Relaxed surfaces of NTi8Ga4 (P4/mmm)

Miller indices refer to the conventional cell with roughly a = 4.1 Å, c = 12.0 Å. A slab's termination, or an adsorbate's site, needn't be the most stable one. Unless it was free, the lattice is the bulk crystal's, which may come from another functional.

A (100) slab (12 Ga, 3 N and 24 Ti atoms), relaxed in r2SCAN with the first 13 atoms held:
39
Lattice="4.0467 0 0 0 11.9446 0 0 0 24.8167" pbc="T T F"
Ti 0 0 11.397
N 2.023 0 11.397
Ti 2.023 2.116 11.397
Ti 0 4.063 11.397
Ga 2.023 5.972 11.397
Ti 0 7.882 11.397
Ti 2.023 9.829 11.397
Ti 2.023 0 13.42
Ga 0 2.09 13.42
Ti 2.023 4.063 13.42
Ga 0 5.972 13.42
Ti 2.023 7.882 13.42
Ga 0 9.854 13.42
N 2.023 0 7.127
Ga 2.023 5.972 7.217
Ti 0 4.1 7.41
Ti 0 7.845 7.41
Ti 0 0 7.453
Ti 2.023 2.011 7.504
Ti 2.023 9.934 7.504
Ti 2.023 0 9.345
Ga 0 2.078 9.346
Ga 0 9.866 9.346
Ti 2.023 4.084 9.377
Ga 0 5.972 9.354
Ti 2.023 7.861 9.377
Ti 0 0 15.43
Ti 2.023 2.097 15.398
Ti 0 4.047 15.446
Ti 0 7.898 15.446
Ti 2.023 9.847 15.398
N 2.023 0 15.451
Ga 2.023 5.972 15.509
Ga 0 2.034 17.346
Ga 0 9.911 17.346
Ti 2.023 0 17.445
Ti 2.023 3.958 17.418
Ti 2.023 7.986 17.418
Ga 0 5.972 17.488

A (001) slab (4 Ga, 1 N and 8 Ti atoms), relaxed in r2SCAN with the first 4 atoms held:
13
Lattice="4.0467 0 0 0 4.0467 0 0 0 24.5545" pbc="T T F"
Ga 0 0 11.232
Ga 2.023 2.023 11.232
Ti 2.023 0 13.142
Ti 0 2.023 13.142
Ti 2.023 2.023 7.377
Ga 0 0 7.464
Ti 2.023 0 9.303
Ti 0 2.023 9.303
Ga 0 0 15.146
Ti 2.023 2.023 15.091
Ti 2.023 0 17.084
Ti 0 2.023 17.084
N 2.023 2.023 17.352

A (201) slab (24 Ga, 6 N and 48 Ti atoms), relaxed in r2SCAN with the first 30 atoms held:
78
Lattice="4.0467 0 0 0 24.2295 0 0 0 26.3506" pbc="T T F"
Ti 2.023 3.33 11.021
Ti 0 15.445 11.021
Ga 0 5.213 11.34
Ga 2.023 17.327 11.34
Ti 2.023 7.095 11.659
Ti 0 19.21 11.659
Ga 0 9.04 11.988
Ti 2.023 21.129 11.984
Ti 2.023 11.101 12.337
Ti 0 23.216 12.337
N 2.023 23.216 12.337
Ti 2.023 1.073 12.691
Ga 0 13.162 12.686
Ti 0 2.992 13.016
Ti 2.023 15.107 13.016
Ga 2.023 4.875 13.335
Ga 0 16.989 13.335
Ti 0 6.757 13.654
Ti 2.023 18.872 13.654
Ti 2.023 8.677 13.979
Ga 0 20.817 13.983
Ti 0 10.763 14.332
N 2.023 10.763 14.332
Ti 2.023 22.878 14.332
Ga 0 0.709 14.681
Ti 2.023 12.849 14.686
Ti 2.023 2.654 15.011
Ti 0 14.769 15.011
Ga 0 4.537 15.33
Ga 2.023 16.651 15.33
Ga 2.023 18.086 7.429
Ga 0 5.907 7.475
Ti 2.023 7.952 7.771
Ti 0 19.828 7.796
Ga 0 9.806 8.141
N 2.023 23.892 8.128
Ti 2.023 21.854 8.179
Ti 2.023 11.781 8.375
Ti 0 23.846 8.464
Ti 2.023 1.581 8.826
Ga 0 13.761 8.804
Ti 2.023 15.669 8.942
Ti 0 3.679 9.059
Ga 2.023 5.5 9.22
Ga 0 17.572 9.271
Ti 0 7.448 9.662
Ti 2.023 19.513 9.713
Ga 0 21.504 9.989
Ti 2.023 9.374 10.058
N 2.023 11.46 10.34
Ti 2.023 23.549 10.317
Ti 0 11.45 10.373
Ga 0 1.364 10.663
Ti 2.023 13.526 10.719
Ti 0 18.518 15.644
Ti 2.023 6.373 15.655
Ti 2.023 20.461 15.936
Ga 0 8.344 16.011
Ti 2.023 10.381 16.337
Ti 0 22.53 16.31
N 2.023 22.525 16.331
Ti 2.023 0.383 16.588
Ga 0 12.472 16.664
Ti 0 2.312 17.003
Ti 2.023 14.493 17.03
Ga 2.023 4.211 17.54
Ga 0 16.385 17.456
Ti 0 6.006 17.579
Ti 2.023 18.288 17.635
Ti 2.023 8.097 17.85
Ga 0 20.208 17.871
Ti 0 10.091 18.185
Ti 2.023 22.179 18.286
Ti 2.023 12.081 18.437
Ga 0 0.015 18.529
N 2.023 10.031 18.522
Ti 2.023 1.803 18.813
Ti 0 14.074 18.858

A (112) slab (16 Ga, 4 N and 32 Ti atoms), relaxed in r2SCAN:
52
Lattice="5.7229 0 0 0 13.2448 0 0 0 25.0221" pbc="T T F"
Ga 2.94 9.882 7.737
Ti 3.919 12.347 7.743
Ti 0.033 10.061 7.854
Ti 1.425 7.58 8.282
Ti 4.384 7.589 8.353
Ga 0.006 5.256 8.478
N 5.656 11.973 8.509
Ga 2.916 5.254 8.585
Ti 4.391 3.008 9.179
Ti 1.411 3.088 9.175
Ti 0.033 0.495 9.568
Ga 2.89 0.667 9.582
Ti 1.559 11.42 9.664
Ti 4.428 11.249 10.095
Ga 0.01 8.848 10.335
Ti 2.852 8.803 10.377
Ti 1.399 6.474 10.754
Ti 4.295 6.467 10.805
Ga 0.011 4.145 11.249
Ga 2.895 4.129 11.209
N 2.796 10.751 11.18
Ti 1.458 1.817 11.654
Ti 4.336 1.798 11.701
Ti 2.85 12.632 12.117
Ga 5.713 12.661 12.1
Ti 1.245 10.222 12.379
Ti 4.106 10.086 12.643
Ga 2.852 7.647 12.923
Ti 5.711 7.676 12.905
Ti 1.475 5.265 13.321
Ti 4.319 5.245 13.368
Ga 0.034 2.933 13.813
Ga 2.872 2.918 13.773
N 5.657 9.557 13.843
Ti 1.434 0.595 14.217
Ti 4.26 0.589 14.268
Ti 5.713 11.505 14.646
Ga 2.872 11.459 14.688
Ti 1.566 9.059 14.927
Ga 0.028 6.396 15.441
Ti 4.42 8.888 15.358
Ti 2.894 6.567 15.454
Ti 4.273 3.974 15.847
Ti 1.53 4.055 15.843
Ga 0.054 1.809 16.437
Ga 2.867 1.807 16.544
N 2.795 8.335 16.513
Ti 1.523 12.718 16.669
Ti 4.286 12.727 16.74
Ti 2.894 10.247 17.169
Ti 1.057 7.96 17.279
Ga 0.079 10.426 17.285

A (201) slab (48 Ga, 12 N and 96 Ti atoms), relaxed in r2SCAN:
156
Lattice="8.0933 0 0 0 24.2295 0 0 0 26.6695" pbc="T T F"
Ga 2.02 18.183 7.383
Ga 0.002 5.96 7.56
Ti 4.126 19.823 7.774
Ti 8.017 19.838 7.794
Ti 1.892 8.005 7.867
Ti 6.2 8.001 7.87
N 2.011 23.877 8.115
N 6.08 23.927 8.115
Ga 4.048 9.708 8.177
Ga 8.091 9.864 8.237
Ti 2.03 21.816 8.155
Ti 6.064 21.885 8.194
Ti 1.987 11.801 8.418
Ti 6.108 11.827 8.424
Ti 4.04 23.859 8.4
Ti 0.004 23.846 8.503
Ti 2.035 1.59 8.823
Ti 6.054 1.614 8.814
Ga 0.003 13.771 8.821
Ga 4.046 13.781 8.794
Ti 2.022 15.678 8.89
Ti 6.074 15.665 8.998
Ti 0.004 3.682 9.088
Ti 4.039 3.703 9.103
Ga 2.048 5.53 9.168
Ga 6.043 5.522 9.162
Ga 4.049 17.561 9.184
Ga 8.092 17.564 9.192
Ti 6.062 19.428 9.622
Ti 4.047 7.396 9.67
Ti 8.092 7.505 9.749
Ti 2.035 19.535 9.698
Ga 4.053 21.482 9.966
Ga 8.09 21.486 9.973
Ti 2.071 9.402 10.13
Ti 6.022 9.403 10.133
Ti 4.046 11.497 10.345
Ti 2.086 23.533 10.292
Ti 6.004 23.567 10.296
N 2.025 11.494 10.38
N 6.07 11.492 10.378
Ti 0.001 11.485 10.477
Ga 0 1.366 10.649
Ga 4.042 1.363 10.652
Ti 2.037 13.567 10.757
Ti 6.059 13.562 10.773
Ti 2.046 3.348 11.02
Ti 6.045 3.353 11.022
Ti 0.011 15.456 11.016
Ti 4.039 15.469 11.006
Ga 2.021 17.285 11.247
Ga 0 5.213 11.322
Ga 6.074 17.266 11.313
Ga 4.044 5.203 11.385
Ti 4.065 19.166 11.631
Ti 8.077 19.175 11.61
Ti 2.047 7.075 11.697
Ti 6.044 7.072 11.697
Ga 0 9.091 12.04
Ga 4.046 9.055 12.045
Ti 2.034 21.111 11.985
Ti 6.063 21.107 11.973
N 2.022 23.193 12.291
N 6.071 23.191 12.285
Ti 8.092 23.195 12.258
Ti 2.1 11.161 12.378
Ti 5.995 11.158 12.375
Ti 4.048 23.173 12.39
Ti 2.025 1.03 12.698
Ti 6.067 1.027 12.699
Ga 0.004 13.203 12.725
Ga 4.046 13.207 12.731
Ti 4.046 2.952 13.041
Ti 8.092 2.965 12.976
Ti 2.033 15.142 13.078
Ti 6.062 15.142 13.097
Ga 2.022 4.875 13.334
Ga 6.069 4.874 13.335
Ga 0.001 16.99 13.328
Ga 4.048 16.989 13.341
Ti -0.001 6.798 13.629
Ti 2.016 18.837 13.573
Ti 6.08 18.837 13.591
Ti 4.046 6.784 13.694
Ga 0 20.772 13.938
Ga 4.05 20.775 13.945
Ti 2.021 8.722 13.97
Ti 6.071 8.719 13.971
Ti 0.002 10.805 14.28
Ti 1.948 22.82 14.294
Ti 6.147 22.818 14.292
N 2.025 10.788 14.385
Ti 4.046 10.784 14.411
N 6.069 10.785 14.378
Ga 4.047 0.658 14.629
Ga 8.092 0.694 14.625
Ti 2.016 12.872 14.696
Ti 6.08 12.868 14.685
Ti 1.998 2.677 14.973
Ti 6.094 2.674 14.972
Ti 0.019 14.813 15.038
Ti 4.03 14.804 15.059
Ga 4.047 4.536 15.348
Ga 8.091 4.546 15.285
Ga 2.028 16.713 15.357
Ga 6.068 16.694 15.423
Ti 1.998 6.397 15.648
Ti 6.093 6.402 15.649
Ti 4.058 18.522 15.653
Ti 8.085 18.509 15.663
Ti 2.012 20.417 15.897
Ti 6.083 20.412 15.913
Ga 4.047 8.383 16.021
Ga 8.089 8.386 16.017
Ti 4.048 22.494 16.192
Ti 0 22.482 16.325
N 2.023 22.487 16.291
N 6.071 22.484 16.29
Ti 1.958 10.412 16.374
Ti 6.132 10.446 16.378
Ti 1.976 0.346 16.537
Ti 6.117 0.347 16.54
Ga 0.007 12.497 16.704
Ga 4.043 12.493 16.696
Ti 4.045 2.244 16.921
Ti 0 2.353 17
Ti 6.082 14.443 16.972
Ti 2.015 14.55 17.048
Ga 1.996 4.228 17.507
Ga 6.095 4.22 17.502
Ga 0.003 16.418 17.485
Ga 4.046 16.415 17.477
Ti 8.086 6.046 17.567
Ti 4.051 6.068 17.582
Ti 2.028 18.314 17.671
Ti 6.082 8.159 17.847
Ti 6.068 18.301 17.779
Ga 4.05 20.207 17.848
Ti 2.007 8.135 17.855
Ga 0 20.198 17.875
Ti 4.05 10.132 18.166
Ti 2.061 22.152 18.246
Ti 8.087 10.119 18.27
Ti 6.034 22.177 18.251
Ga 4.044 24.115 18.432
Ga 0.001 0.041 18.492
Ti 2.018 12.094 18.475
Ti 6.077 12.162 18.515
N 2.033 10.052 18.554
N 6.057 10.101 18.555
Ti 2.153 1.748 18.8
Ti 5.939 1.744 18.802
Ti 3.971 14.141 18.875
Ti 0.079 14.156 18.896
Ga 4.049 3.789 19.11
Ga 6.066 15.796 19.287
